Relaxed structures: In0.4375Ga0.5625P/ZnS0.4375Te0.5625 on GaAs(110)

Each layer is strained to the substrate's lattice, and an alloy is one quasirandom cell.

A superlattice of the two layers (Ga18In14P32S14Te18Zn32), relaxed in r2SCAN:
128
Lattice="7.9917 0 0 0 11.302 0 0 0 32.502" pbc="T T T"
P 2.008 9.833 0.92
P 2.096 4.205 1.01
P 5.991 9.798 1.023
P 5.899 4.135 1.133
Ga 4.002 5.523 1.22
In 7.983 5.546 1.177
In 4.01 11.28 1.209
In 7.984 11.269 1.171
In 2.023 8.472 3.04
In 2.013 2.861 3.15
Ga 5.985 2.863 3.146
P 3.999 6.899 3.144
P 4.105 1.452 3.234
P 7.89 1.465 3.197
P 0.008 6.985 3.231
In 5.98 8.468 3.151
P 2.013 10.105 5.014
Ga 4.031 0.073 5.133
Ga 7.966 0.082 5.123
P 6.003 4.253 5.086
Ga 4.035 5.613 5.134
Ga 7.967 5.622 5.135
P 2.003 4.36 5.197
P 5.986 9.996 5.2
P 4.001 1.538 6.973
P 0.01 1.558 6.984
Ga 2.021 2.876 7.024
Ga 5.988 2.857 7.009
P 7.896 7.085 6.97
In 2.027 8.472 6.962
Ga 5.987 8.465 7.02
P 4.111 6.999 7.058
In 4.038 0.051 9.023
In 7.963 0.055 9.031
P 5.917 4.127 9.027
P 2.102 4.231 8.955
Ga 4.044 5.591 9.01
In 7.972 5.616 9.031
P 6.002 9.777 8.966
P 2.004 9.887 9.038
P 4.008 6.852 11.042
P 4.116 1.444 11.13
P 7.89 1.471 11.132
In 2.022 2.871 11.1
Ga 5.986 2.869 11.052
In 2.031 8.437 11.087
In 5.982 8.442 11.112
P 0.009 6.94 11.182
Ga 4.027 0.093 13.045
P 5.998 4.229 13.004
P 2.011 10.132 12.986
Ga 7.973 0.089 13.055
Ga 4.036 5.618 13.072
Ga 7.964 5.612 13.118
P 5.992 10.008 13.131
P 2.005 4.341 13.179
Ga 5.996 2.705 14.819
In 1.994 8.491 14.889
Ga 6.003 8.453 14.925
P 0.014 1.43 15.003
P 3.986 1.429 14.971
Ga 1.999 2.792 14.952
P 4.08 7.067 14.953
P 7.913 7.073 14.968
Zn 4.017 11.153 16.719
S 1.973 4.256 16.883
Zn 3.85 5.743 16.883
Zn 0.138 5.774 16.886
S 6.014 9.812 16.863
Zn 7.982 11.27 16.856
Te 6.013 4.234 16.958
S 1.978 9.907 17.012
Zn 1.861 2.811 18.729
Zn 5.976 8.352 18.732
S 0.08 1.276 18.846
S 3.928 7.145 18.803
S 0.045 7.152 18.811
Te 3.96 1.302 18.854
Zn 1.986 8.517 18.933
Zn 6.183 2.591 18.96
Zn 3.971 5.863 20.748
Zn 0.013 5.898 20.765
Zn 0.151 11.294 20.797
Te 1.973 4.245 20.906
Te 6.008 4.275 20.914
S 1.942 9.801 20.933
Te 6.005 9.81 20.904
Zn 3.798 11.165 20.957
Te 0.036 1.292 23.085
Te 3.934 1.304 23.104
Zn 5.989 2.857 23.077
Te 0.039 7.087 23.082
Te 3.948 7.095 23.085
Zn 1.971 8.754 23.066
Zn 1.972 3.003 23.235
Zn 6.009 8.62 23.235
S 1.959 4.254 25.206
S 1.965 9.807 25.198
S 6.019 9.823 25.211
Zn 3.984 11.002 25.153
Te 5.998 4.234 25.263
Zn 0.141 5.699 25.274
Zn 3.817 5.668 25.3
Zn 0.012 11.129 25.264
Zn 1.85 2.772 27.012
Zn 5.972 8.336 27.023
S 0.071 1.249 27.141
S 3.929 7.144 27.125
S 0.031 7.153 27.102
Te 3.951 1.284 27.168
Zn 1.98 8.488 27.172
Zn 6.175 2.585 27.268
Zn 3.983 5.821 29.046
Zn 7.975 5.872 29.033
Zn 0.142 11.25 29.097
Te 1.961 4.25 29.155
S 1.944 9.754 29.209
Te 6.001 9.763 29.219
Te 6.006 4.245 29.262
Zn 3.802 11.111 29.256
Te 0.017 1.44 31.282
Te 3.982 1.396 31.315
Te 0.024 7.091 31.337
Te 3.971 6.99 31.438
Zn 2.018 8.731 31.376
Zn 2.022 3.059 31.511
Zn 5.976 3.032 31.592
Zn 5.968 8.605 31.569
